Relaxed structures from a DFT study of the reaction Si-Si + H2 → Si-H + H-Si of one molecule with one Si-Si bond in hydrogenated amorphous silicon carbide (SiC:H) with 42% H (modelled as Si40C44H60)

They can include metastable forms, forms that only their symmetry keeps from distorting, and reference structures, such as a clean host or a free molecule. Many lattices were held, and may come from another functional. Learned potentials proposed many of the starting structures, and made any amorphous part.

A cell of the film with the gas or its products, at a minimum along the reaction's path (44 C, 62 H and 40 Si atoms), relaxed in r2SCAN+rVV10:
146
Lattice="10.943 0.0954 0.0464 0.0958 11.2304 -0.11 0.0471 -0.1086 11.5707" pbc="T T T"
H 4.664 2.123 0.046
H 0.72 7.338 -0.002
Si 9.541 3.064 0.113
Si 8.327 5.692 0.135
H 2.988 1.103 0.185
C 7.808 3.92 0.159
H 7.155 7.871 0.153
H 7.842 10.885 0.173
C 6.85 6.822 0.273
H 5.537 11.069 0.262
Si 3.966 4.374 0.409
H 10.038 9.68 0.398
C 10.823 10.43 0.547
Si 1.55 9.522 0.704
C 1.353 7.677 0.824
Si 3.039 6.901 0.851
H 2.707 3.887 1.051
H 10.559 5.894 1.136
C 4.454 8.091 1.183
H 10.567 11.011 1.444
C 6.904 1.767 1.562
C 9.547 5.848 1.553
H 5.956 1.22 1.651
C 5.278 4.825 1.722
Si 6.841 3.68 1.758
Si 5.78 6.754 1.768
H 0.859 7.386 1.753
H 0.253 2.719 1.876
C 10.099 2.874 1.894
H 2.964 5.97 2.012
H 2.861 11.193 1.956
H 9.38 6.799 2.054
C 2.469 10.194 2.189
H 7.507 1.373 2.397
H 9.711 1.993 2.418
H 4.768 4.549 2.652
H 10.077 8.524 2.682
Si 3.824 9.002 2.668
Si 9.513 4.436 2.784
H 7.633 7.656 3.032
H 1.8 10.32 3.049
H 4.62 1.083 3.425
C 7.738 4.204 3.36
C 6.692 7.207 3.399
H 3.102 7.885 3.378
C 10.347 8.242 3.704
H 9.295 0.222 3.813
H 0.485 8.324 3.767
H 10.45 4.71 3.913
H 10.188 7.173 3.85
H 0.12 10.919 3.948
H 7.748 3.317 4.02
H 4.623 5.606 4.038
C 4.956 9.661 3.955
H 2.174 1.434 4.136
H 5.302 2.768 4.327
H 7.493 0.419 4.428
Si 7.011 5.652 4.384
Si 5.069 0.204 4.532
C 10.073 11.065 4.467
Si 6.199 8.516 4.714
C 5.195 5.383 4.949
Si 9.573 9.347 4.972
H 2.647 3.706 5.097
C 6.755 0.616 5.213
H 9.252 5.77 5.233
H 2.94 6.689 5.424
H 2.473 8.998 5.375
H 6.824 1.679 5.453
H 9.809 2.332 5.537
Si 4.964 3.631 5.479
C 7.765 9.147 5.528
Si 3.874 9.492 5.521
Si 2.494 1.416 5.594
H 0.992 5.785 5.844
C 8.307 5.947 5.766
C 3.809 0.131 5.941
C 3.127 3.197 5.963
Si 10.118 0.969 6.051
H 0.272 4.206 6.138
Si 4.242 6.496 6.128
H 1.281 10.881 6.11
C 5.045 8.168 6.294
C 1.012 0.707 6.511
Si 7.404 10.762 6.546
C 0.815 5.03 6.618
Si 8.448 7.719 6.614
H 0.145 8.109 6.648
C 10.127 8.726 6.651
C 6.252 3.654 6.844
Si 7.941 4.533 7.051
H 6.48 2.646 7.199
H 9.939 2.97 7.292
Si 2.414 4.354 7.335
C 8.916 0.353 7.441
H 0.158 5.458 7.383
H 5.285 1.625 7.524
Si 4.497 0.401 7.617
C 3.824 5.573 7.703
C 5.995 10.414 7.868
C 9.13 3.279 7.957
H 1.419 7.137 7.973
Si 5.818 8.506 8.02
Si 9.941 10.081 8.02
H 2.829 9.48 8.057
Si 5.123 4.303 8.215
Si 1.349 0.697 8.346
C 7.551 7.697 8.279
H 9.653 3.91 8.678
H 0.507 1.805 8.832
Si 7.735 5.88 8.844
Si 8.643 1.666 8.881
C 3.196 0.895 8.95
C 1.721 7.349 9.003
C 0.516 10.469 8.991
C 2.134 3.723 9.095
Si 3.432 6.602 9.24
Si 1.875 9.195 9.2
H 1.201 3.205 9.288
H 10.095 8.002 9.251
Si 8.763 8.699 9.331
Si 3.711 2.733 9.371
C 6.249 4.939 9.535
C 4.886 7.796 9.529
Si 6.437 11.082 9.525
H 2.103 4.629 9.71
H 0.986 6.871 9.655
C 6.98 1.59 9.816
H 7.692 10.309 9.768
H 9.828 4.983 9.896
H 9.771 6.7 10.008
C 9.147 5.814 10.06
Si 6.491 3.314 10.47
Si 5.572 6.325 10.545
C 9.463 1.404 10.644
Si 3.399 0.073 10.658
Si 10.891 0.234 10.773
H 8.533 8.715 10.796
C 2.701 9.628 10.787
C 5.231 10.623 10.852
H 1.144 0.991 11.002
C 4.717 2.902 10.98
C 3.775 5.826 10.974
Si 4.458 8.908 11.02
H 10.626 3.854 11.124
Si 7.8 0.988 11.494

A cell of the film after the reaction (44 C, 62 H and 40 Si atoms), relaxed in r2SCAN+rVV10:
146
Lattice="10.943 0.0954 0.0464 0.0958 11.2304 -0.11 0.0471 -0.1086 11.5707" pbc="T T T"
H 4.665 2.12 0.045
H 0.722 7.333 -0.003
Si 9.541 3.062 0.109
Si 8.327 5.685 0.136
H 2.987 1.101 0.185
C 7.808 3.914 0.158
H 7.16 7.866 0.152
H 7.84 10.881 0.17
C 6.852 6.819 0.273
H 5.536 11.067 0.261
Si 3.968 4.372 0.409
H 10.037 9.674 0.396
C 10.821 10.425 0.546
Si 1.549 9.518 0.704
C 1.354 7.673 0.823
Si 3.04 6.898 0.851
H 2.708 3.885 1.051
H 10.56 5.882 1.129
C 4.455 8.089 1.182
H 10.565 11.005 1.443
C 6.906 1.763 1.564
C 9.55 5.843 1.551
H 5.959 1.214 1.657
C 5.279 4.823 1.722
Si 6.842 3.677 1.759
Si 5.781 6.752 1.768
H 0.859 7.382 1.752
H 0.257 2.722 1.871
C 10.102 2.874 1.89
H 2.966 5.967 2.012
H 9.389 6.798 2.047
H 2.857 11.191 1.956
C 2.467 10.191 2.189
H 7.511 1.372 2.398
H 9.718 1.99 2.412
H 4.769 4.546 2.652
H 10.071 8.53 2.678
Si 3.823 9.001 2.667
Si 9.515 4.434 2.783
H 7.633 7.655 3.032
H 1.797 10.315 3.049
H 4.617 1.083 3.426
C 7.74 4.202 3.359
C 6.693 7.206 3.399
H 3.102 7.883 3.378
C 10.342 8.248 3.699
H 9.294 0.231 3.812
H 10.179 7.18 3.847
H 0.481 8.326 3.76
H 10.452 4.707 3.912
H 0.118 10.928 3.949
H 7.75 3.316 4.021
H 4.626 5.605 4.038
C 4.955 9.661 3.954
H 2.172 1.435 4.136
H 5.305 2.768 4.327
H 7.49 0.419 4.427
Si 7.014 5.651 4.384
Si 5.067 0.204 4.532
C 10.071 11.074 4.468
Si 6.198 8.516 4.713
C 5.197 5.382 4.949
Si 9.571 9.353 4.97
H 2.65 3.707 5.096
C 6.753 0.616 5.212
H 9.255 5.769 5.233
H 2.941 6.686 5.423
H 2.472 8.996 5.373
H 6.822 1.679 5.452
H 9.803 2.342 5.55
Si 4.967 3.631 5.479
C 7.764 9.149 5.526
Si 3.872 9.491 5.519
Si 2.492 1.416 5.594
H 0.991 5.789 5.849
C 8.309 5.947 5.766
C 3.806 0.13 5.941
C 3.129 3.196 5.963
Si 10.115 0.976 6.054
H 0.277 4.206 6.132
Si 4.243 6.495 6.128
H 1.277 10.885 6.111
C 5.044 8.168 6.292
C 1.01 0.712 6.513
Si 7.402 10.762 6.545
C 0.816 5.028 6.618
Si 8.449 7.721 6.612
H 0.145 8.113 6.644
C 10.126 8.729 6.648
C 6.255 3.654 6.844
Si 7.945 4.533 7.053
H 6.484 2.645 7.199
H 9.963 2.99 7.333
Si 2.416 4.353 7.334
C 8.915 0.354 7.44
H 0.157 5.45 7.385
H 5.282 1.625 7.522
Si 4.496 0.4 7.616
C 3.826 5.572 7.703
C 5.993 10.414 7.867
C 9.127 3.281 7.973
H 1.421 7.135 7.97
Si 5.817 8.506 8.019
Si 9.942 10.083 8.016
H 2.83 9.479 8.057
Si 5.125 4.302 8.215
Si 1.349 0.697 8.348
C 7.549 7.699 8.275
H 9.617 3.909 8.719
H 0.507 1.804 8.839
Si 7.738 5.883 8.845
Si 8.641 1.661 8.882
C 3.195 0.894 8.951
C 1.721 7.347 9.002
C 0.516 10.467 8.99
C 2.135 3.722 9.094
Si 3.432 6.6 9.24
H 10.094 8.005 9.232
Si 1.875 9.193 9.199
H 1.202 3.204 9.285
Si 8.762 8.704 9.325
Si 3.712 2.732 9.37
C 6.252 4.937 9.535
C 4.887 7.794 9.529
Si 6.434 11.078 9.525
H 2.102 4.628 9.709
H 0.984 6.869 9.651
C 6.98 1.585 9.816
H 7.685 10.296 9.768
H 9.869 5.036 9.886
H 9.735 6.741 10.04
C 9.147 5.83 10.066
Si 6.491 3.311 10.47
Si 5.573 6.322 10.544
C 9.463 1.399 10.644
Si 3.397 0.071 10.658
Si 10.89 0.23 10.773
H 8.542 8.714 10.792
C 2.7 9.626 10.787
C 5.229 10.62 10.852
H 1.144 0.985 11.004
C 4.717 2.9 10.98
C 3.776 5.824 10.974
Si 4.457 8.906 11.02
H 10.622 3.853 11.113
Si 7.8 0.985 11.495

A cell of the film with the gas or its products, at a minimum along the reaction's path (44 C, 62 H and 40 Si atoms), relaxed in r2SCAN+rVV10:
146
Lattice="10.943 0.0954 0.0464 0.0958 11.2304 -0.11 0.0471 -0.1086 11.5707" pbc="T T T"
Si 9.603 3.11 0.041
Si 8.374 5.746 0.036
H 0.733 7.303 0.047
H 4.692 2.091 0.05
C 7.869 3.952 0.071
H 7.139 7.888 0.088
H 7.906 10.87 0.144
C 6.865 6.832 0.216
H 3.077 1.023 0.263
H 5.625 10.936 0.295
Si 4.011 4.348 0.421
H 10.052 9.663 0.424
C 10.843 10.405 0.582
Si 1.569 9.486 0.735
Si 3.056 6.859 0.867
C 1.374 7.643 0.864
H 10.598 5.906 1.029
H 2.779 3.841 1.098
C 4.473 8.05 1.184
C 6.995 1.797 1.55
C 9.59 5.912 1.456
H 10.597 10.976 1.488
H 6.035 1.267 1.632
Si 6.923 3.716 1.702
C 5.345 4.83 1.695
Si 5.826 6.757 1.737
H 0.343 2.863 1.796
C 10.187 2.982 1.823
H 0.89 7.352 1.798
H 9.461 6.891 1.917
H 2.995 5.925 2.027
H 2.85 11.165 1.999
C 2.485 10.153 2.215
H 9.836 2.084 2.348
H 7.578 1.419 2.404
H 4.868 4.542 2.639
Si 9.567 4.528 2.716
Si 3.873 8.993 2.667
H 10.147 8.544 2.756
H 7.675 7.706 2.999
H 1.821 10.241 3.083
C 7.801 4.262 3.307
H 4.669 1.138 3.426
C 6.736 7.249 3.361
H 3.205 7.87 3.423
H 10.505 4.829 3.839
C 10.381 8.208 3.771
H 9.376 0.178 3.872
H 10.157 7.146 3.867
H 0.524 8.227 3.861
C 5.002 9.716 3.926
H 7.837 3.373 3.963
H 4.645 5.731 3.965
H 0.195 10.874 4.037
H 2.094 1.299 4.088
H 5.36 2.837 4.234
Si 7.043 5.693 4.344
Si 5.12 0.253 4.528
H 7.557 0.444 4.459
C 10.143 11.03 4.542
Si 6.221 8.544 4.689
H 2.547 3.825 4.776
C 5.204 5.459 4.87
Si 9.613 9.316 5.042
C 6.804 0.64 5.23
Si 4.919 3.71 5.343
H 9.254 5.789 5.265
H 2.48 9.105 5.308
H 2.907 6.675 5.393
Si 2.482 1.451 5.52
H 6.876 1.701 5.479
C 7.785 9.148 5.533
Si 3.893 9.559 5.476
H 9.807 2.301 5.656
C 3.015 3.335 5.658
C 8.29 5.959 5.766
C 3.861 0.208 5.945
H 0.878 5.901 5.863
Si 10.159 0.933 6.129
H 0.213 4.29 6.088
Si 4.225 6.52 6.079
H 1.356 10.905 6.148
C 5.007 8.194 6.235
C 1.067 0.726 6.563
C 0.753 5.098 6.597
Si 7.416 10.747 6.554
Si 8.416 7.724 6.65
H 0.108 8.013 6.74
C 10.11 8.663 6.741
C 6.166 3.68 6.776
Si 7.872 4.547 7.04
H 6.394 2.656 7.084
Si 2.39 4.394 7.183
H 3.393 2.227 7.293
H 4.119 2.407 7.394
H 0.119 5.459 7.414
C 8.951 0.281 7.493
H 9.95 3.113 7.462
Si 4.539 0.372 7.668
H 5.456 1.523 7.721
C 3.808 5.576 7.656
C 5.986 10.361 7.864
C 9.028 3.285 8.028
H 1.356 7.109 8.022
Si 5.739 8.48 7.972
H 2.821 9.421 8.082
Si 9.932 9.981 8.126
Si 5.111 4.318 8.205
C 7.465 7.753 8.278
Si 1.389 0.651 8.404
Si 7.712 5.952 8.81
Si 8.654 1.607 8.896
H 0.533 1.732 8.93
C 2.156 3.678 8.942
H 9.376 3.912 8.856
C 3.236 0.835 9.032
C 1.676 7.312 9.048
C 0.525 10.416 9.04
H 1.214 3.168 9.121
Si 3.395 6.559 9.236
Si 1.888 9.154 9.244
Si 3.729 2.708 9.39
Si 8.201 9.137 9.445
H 2.083 4.593 9.546
C 6.269 4.92 9.511
C 4.839 7.756 9.505
Si 6.552 10.878 9.56
H 10 5.324 9.735
H 0.944 6.845 9.712
C 7.023 1.462 9.847
H 9.622 7.031 9.925
C 9.194 6.025 9.957
Si 6.516 3.262 10.431
Si 5.565 6.294 10.517
Si 3.468 0.011 10.713
C 9.528 1.405 10.653
Si 10.934 0.215 10.814
H 8.661 8.624 10.759
C 2.723 9.586 10.822
C 5.29 10.523 10.884
C 4.744 2.875 10.989
H 10.638 3.911 10.974
C 3.772 5.784 10.972
Si 4.464 8.846 11.029
H 1.208 0.939 11.053
Si 7.873 0.982 11.5

A cell of the film with the gas or its products, at a minimum along the reaction's path (44 C, 62 H and 40 Si atoms), relaxed in r2SCAN+rVV10:
146
Lattice="10.943 0.0954 0.0464 0.0958 11.2304 -0.11 0.0471 -0.1086 11.5707" pbc="T T T"
Si 9.64 3.147 0.017
C 7.912 4.006 0.039
Si 8.427 5.803 0.036
H 0.76 7.341 0.068
H 7.196 7.958 0.133
H 7.919 10.915 0.092
H 3.092 1.103 0.165
C 6.92 6.898 0.222
H 5.619 11.041 0.241
Si 4.06 4.371 0.338
H 10.082 9.694 0.409
C 10.869 10.441 0.566
Si 1.602 9.534 0.718
Si 3.102 6.903 0.852
C 1.419 7.689 0.867
H 2.833 3.856 1.021
H 10.64 5.946 1.059
C 4.514 8.101 1.155
C 7.017 1.837 1.496
C 9.626 5.937 1.474
H 10.619 11.012 1.471
H 6.051 1.319 1.578
C 5.376 4.846 1.64
Si 6.958 3.752 1.664
Si 5.854 6.789 1.719
H 0.366 2.878 1.781
C 10.21 3.001 1.802
H 0.955 7.404 1.813
H 2.905 11.229 1.941
H 3.046 5.963 2.009
H 9.488 6.907 1.951
C 2.533 10.224 2.179
H 7.596 1.445 2.348
H 9.855 2.098 2.314
H 4.885 4.543 2.574
Si 3.911 9.05 2.631
Si 9.593 4.538 2.713
H 10.196 8.566 2.73
H 7.693 7.704 2.985
H 1.883 10.334 3.057
C 7.821 4.279 3.286
H 4.694 1.184 3.41
C 6.749 7.261 3.351
H 3.222 7.932 3.37
H 9.366 0.211 3.835
H 10.524 4.82 3.845
C 10.433 8.249 3.75
H 0.572 8.297 3.843
H 7.84 3.38 3.93
H 4.679 5.616 3.948
H 10.236 7.183 3.861
C 5.041 9.755 3.893
H 0.199 10.935 3.973
H 2.162 1.439 4.13
H 5.425 2.82 4.345
Si 7.063 5.705 4.334
H 7.576 0.54 4.445
Si 5.141 0.291 4.508
C 10.153 11.075 4.493
Si 6.255 8.581 4.659
C 5.237 5.435 4.876
H 2.694 3.738 4.966
Si 9.645 9.359 5.006
C 6.819 0.691 5.223
H 9.287 5.84 5.236
H 2.952 6.731 5.269
H 2.513 9.098 5.263
Si 3.919 9.573 5.434
H 6.872 1.742 5.517
Si 5.01 3.699 5.455
C 7.818 9.19 5.496
Si 2.531 1.458 5.577
H 9.842 2.344 5.628
C 8.324 6 5.743
H 0.997 5.88 5.795
C 3.869 0.197 5.909
C 3.155 3.264 5.86
H 0.322 4.273 6.033
Si 4.241 6.573 6.002
Si 10.18 0.967 6.086
H 1.354 10.903 6.093
C 5.047 8.228 6.196
C 1.074 0.719 6.528
C 0.845 5.093 6.541
Si 7.443 10.788 6.522
Si 8.449 7.773 6.616
H 0.143 8.061 6.707
C 10.144 8.709 6.708
C 6.246 3.776 6.872
Si 7.969 4.613 7.06
Si 2.459 4.419 7.226
H 6.443 2.779 7.284
H 0.18 5.473 7.324
H 10.036 3.154 7.438
C 8.982 0.324 7.456
H 5.434 1.551 7.511
Si 4.547 0.395 7.612
C 3.82 5.703 7.6
C 6.014 10.404 7.823
Si 5.773 8.525 7.94
H 4.423 2.85 8.006
C 9.124 3.336 8.018
H 1.326 7.109 8.062
H 2.812 9.414 8.051
Si 9.954 10.02 8.094
Si 5.177 4.584 8.206
C 7.51 7.815 8.249
Si 1.393 0.646 8.358
Si 7.831 6.045 8.815
C 3.218 0.827 8.945
H 0.553 1.743 8.878
Si 8.712 1.651 8.86
H 9.492 3.948 8.85
H 1.204 3.191 9.018
C 2.146 3.726 8.953
C 0.534 10.436 9.025
C 1.68 7.338 9.071
Si 3.422 6.638 9.221
Si 1.893 9.178 9.23
Si 3.678 2.706 9.31
H 4.25 4.306 9.36
Si 8.224 9.202 9.413
C 6.392 5.053 9.497
C 4.876 7.828 9.485
Si 6.575 10.94 9.51
H 2.049 4.584 9.631
C 7.069 1.522 9.783
H 10.098 5.419 9.758
H 0.992 6.869 9.776
C 9.289 6.117 9.983
H 9.715 7.123 9.986
Si 6.582 3.335 10.364
Si 5.625 6.386 10.509
Si 3.472 0.053 10.642
C 9.56 1.445 10.626
H 8.67 8.695 10.733
Si 10.956 0.245 10.792
C 2.744 9.628 10.797
C 5.304 10.597 10.833
C 4.796 2.901 10.855
C 3.823 5.848 10.949
H 1.23 0.968 11.019
H 10.683 3.947 10.962
Si 4.496 8.912 11.003
Si 7.897 1.027 11.449
H 4.858 1.996 11.467

A cell of the film after the reaction (44 C, 62 H and 40 Si atoms), relaxed in r2SCAN+rVV10:
146
Lattice="10.943 0.0954 0.0464 0.0958 11.2304 -0.11 0.0471 -0.1086 11.5707" pbc="T T T"
Si 9.564 3.1 0.031
C 7.834 3.954 0.044
Si 8.36 5.745 0.055
H 0.702 7.301 0.053
H 7.136 7.898 0.124
H 7.852 10.879 0.092
H 3.047 1.051 0.167
C 6.855 6.84 0.227
H 5.572 10.98 0.238
Si 3.992 4.347 0.36
H 10.033 9.666 0.417
C 10.825 10.408 0.571
Si 1.552 9.49 0.716
Si 3.043 6.861 0.845
C 1.36 7.646 0.855
H 2.751 3.831 1.016
H 10.568 5.902 1.091
C 4.457 8.053 1.157
C 6.941 1.79 1.501
C 9.552 5.881 1.501
H 10.583 10.98 1.477
H 5.977 1.268 1.577
Si 6.884 3.703 1.672
C 5.307 4.809 1.659
Si 5.793 6.739 1.73
H 0.284 2.813 1.797
C 10.128 2.941 1.816
H 0.892 7.361 1.799
H 2.86 11.176 1.947
H 2.981 5.919 1.998
H 9.4 6.847 1.982
C 2.481 10.173 2.182
H 9.769 2.037 2.324
H 7.518 1.395 2.353
H 4.819 4.509 2.595
Si 3.853 8.993 2.636
Si 9.517 4.476 2.735
H 10.139 8.518 2.735
H 7.633 7.636 3.013
H 1.825 10.285 3.054
C 7.745 4.219 3.303
H 4.634 1.106 3.406
C 6.683 7.198 3.37
H 3.162 7.869 3.369
H 9.305 0.165 3.837
C 10.382 8.205 3.754
H 0.52 8.267 3.844
H 7.759 3.316 3.941
H 10.453 4.749 3.865
H 10.201 7.136 3.865
C 4.981 9.687 3.902
H 4.582 5.516 3.983
H 0.136 10.881 3.974
H 2.129 1.416 4.14
H 5.32 2.752 4.317
H 7.514 0.476 4.436
Si 6.991 5.643 4.361
Si 5.084 0.222 4.51
C 10.09 11.026 4.494
Si 6.189 8.514 4.678
C 5.154 5.359 4.907
Si 9.586 9.308 5.011
H 2.672 3.681 5.093
C 6.762 0.633 5.217
H 9.242 5.83 5.207
H 2.862 6.669 5.312
H 2.447 9.046 5.262
Si 3.854 9.51 5.443
H 6.819 1.685 5.507
Si 4.982 3.605 5.473
C 7.758 9.132 5.509
Si 2.488 1.392 5.59
H 9.796 2.297 5.626
C 8.293 5.958 5.747
C 3.814 0.127 5.914
H 0.978 5.719 5.857
C 3.143 3.161 5.958
Si 4.155 6.507 6.041
Si 10.126 0.919 6.085
H 0.27 4.128 6.1
H 1.294 10.838 6.1
C 4.97 8.169 6.215
C 1.022 0.658 6.524
Si 7.392 10.74 6.522
C 0.8 4.943 6.61
Si 8.406 7.728 6.637
H 0.098 8.024 6.708
C 10.097 8.672 6.715
C 6.307 3.68 6.806
Si 8.011 4.545 7.049
H 6.096 6.153 7.234
Si 2.414 4.293 7.325
H 6.399 2.747 7.367
H 0.129 5.347 7.375
C 8.929 0.282 7.458
H 5.299 1.589 7.508
H 10.055 3.051 7.481
Si 4.503 0.37 7.601
C 3.719 5.593 7.651
C 5.961 10.375 7.822
Si 5.453 4.947 7.879
Si 5.734 8.474 7.943
C 9.137 3.278 8.032
H 1.3 7.068 8.043
H 2.771 9.394 8.053
Si 9.911 9.987 8.101
H 4.517 3.141 8.334
C 7.488 7.792 8.285
Si 1.34 0.616 8.353
Si 7.787 5.991 8.821
C 3.179 0.802 8.947
Si 8.661 1.61 8.867
H 0.519 1.735 8.851
H 9.506 3.889 8.864
C 0.493 10.41 9.03
C 2.12 3.665 9.084
C 1.636 7.299 9.057
Si 3.369 6.572 9.229
Si 1.847 9.14 9.224
H 1.172 3.166 9.254
Si 3.619 2.606 9.396
Si 8.197 9.172 9.431
C 6.299 4.973 9.495
C 4.828 7.764 9.479
Si 6.532 10.898 9.508
H 2.101 4.56 9.714
H 0.929 6.837 9.748
C 7.005 1.487 9.781
H 10.045 5.376 9.789
C 9.228 6.065 10.012
H 9.642 7.076 10.022
Si 6.497 3.29 10.35
Si 5.566 6.324 10.508
Si 3.431 -0.003 10.647
C 9.499 1.399 10.633
Si 10.904 0.212 10.799
H 8.629 8.678 10.761
C 2.698 9.58 10.793
C 5.259 10.542 10.827
C 4.733 2.888 10.896
C 3.769 5.799 10.947
H 1.175 0.945 11.02
H 10.612 3.904 10.991
Si 4.45 8.854 10.999
Si 7.828 0.991 11.452
H 4.77 1.996 11.529
